Relaxed surfaces of Al3AsS3 (Cmc21)

Miller indices refer to the conventional cell with roughly a = 7.6 Å, b = 13.3 Å, c = 6.2 Å. A slab's termination, or an adsorbate's site, needn't be the most stable one. Unless it was free, the lattice is the bulk crystal's, which may come from another functional.

A (010) slab (12 Al, 4 As and 12 S atoms), relaxed in r2SCAN:
28
Lattice="6.2365 0 0 0 7.5932 0 0 0 25.0016" pbc="T T F"
As 2.442 3.797 6.74
S 2.629 0 6.903
Al 0.248 3.797 7.536
Al 3.131 1.828 8.007
Al 3.131 5.765 8.007
S 5.512 1.873 8.115
S 5.512 5.72 8.115
S 2.391 1.906 10.211
S 2.391 5.687 10.211
Al 0.079 2.015 10.295
Al 0.079 5.578 10.295
Al 3.019 0 11.274
As 5.456 0 11.378
S 5.651 3.797 11.37
As 2.338 0 13.623
S 2.533 3.797 13.631
Al 6.137 0 13.728
Al 3.197 2.015 14.707
Al 3.197 5.578 14.707
S 5.509 1.906 14.791
S 5.509 5.687 14.791
S 2.394 1.873 16.887
S 2.394 5.72 16.887
Al 0.012 1.828 16.995
Al 0.012 5.765 16.995
Al 3.366 3.797 17.466
S 5.747 0 18.099
As 5.56 3.797 18.262

A (130) slab (18 Al, 6 As and 18 S atoms), relaxed in r2SCAN:
42
Lattice="6.2365 0 0 0 13.1871 0 0 0 23.6434" pbc="T T F"
S 2.323 12.675 6.691
As 5.512 10.313 6.828
S 5.547 3.686 6.929
S 2.573 6.01 7.017
Al 3.527 4.14 7.515
Al 3.322 10.916 7.473
Al 0.323 12.36 7.533
Al 0.044 2.611 8.733
S 5.593 0.521 8.914
S 2.404 2.714 8.881
Al 3.187 7.031 8.875
Al 6.08 9.297 8.943
S 5.501 7.073 8.992
As 2.304 9.314 9.007
Al 3.018 3.812 10.815
As 5.469 3.777 10.791
S 2.376 6.016 10.798
Al 0.051 6.096 10.926
S 5.474 10.363 10.89
S 2.513 12.546 10.865
Al 3.158 10.459 11.003
Al 0.039 9.146 12.64
Al 3.17 0.322 12.718
S 5.494 0.401 12.846
Al 6.136 2.606 12.829
S 5.632 7.059 12.778
S 2.356 9.241 12.754
As 2.351 2.641 12.852
As 5.422 10.291 14.636
S 2.475 5.897 14.729
Al 2.961 10.307 14.701
S 2.383 12.531 14.652
S 5.522 3.704 14.763
Al 0.068 12.573 14.768
Al 3.162 3.807 14.911
Al 0.409 2.277 16.128
Al 3.442 7.244 16.11
Al 0.204 8.689 16.17
S 5.691 0.407 16.626
S 2.429 2.732 16.714
As 2.393 9.291 16.815
S 5.441 6.93 16.952

A (100) slab (18 Al, 6 As and 18 S atoms), relaxed in r2SCAN:
42
Lattice="6.2365 0 0 0 13.2925 0 0 0 25.3434" pbc="T T F"
S 2.836 8.263 6.545
S 5.621 5.183 6.84
Al 4.164 6.934 7.624
Al 4.77 3.69 8.337
Al 2.032 9.31 8.347
S 2.469 11.482 8.54
S 5.593 1.674 8.575
As 2.799 5.156 8.7
Al 0.537 5.886 8.684
As 5.999 8.145 8.725
Al 0.174 2.322 10.534
S 5.675 4.531 10.484
S 2.459 8.82 10.644
Al 3.188 10.98 10.561
S 5.522 11.132 10.744
S 2.486 2.318 10.765
Al 3.3 4.522 10.93
Al 0.143 8.962 10.946
Al 3.109 1.171 12.64
As 5.561 1.294 12.64
S 2.664 5.672 12.64
S 5.638 7.824 12.64
As 2.398 12.136 12.64
Al 6.185 12.185 12.64
Al 0.143 8.962 14.334
Al 3.3 4.522 14.35
S 2.486 2.318 14.515
S 5.522 11.132 14.537
S 2.459 8.82 14.636
Al 0.174 2.322 14.747
Al 3.188 10.98 14.719
S 5.675 4.531 14.796
As 2.799 5.156 16.581
Al 0.537 5.886 16.596
As 5.999 8.145 16.556
S 5.593 1.674 16.705
S 2.469 11.482 16.74
Al 4.77 3.69 16.944
Al 2.032 9.31 16.933
Al 4.164 6.934 17.656
S 5.621 5.183 18.44
S 2.836 8.263 18.736
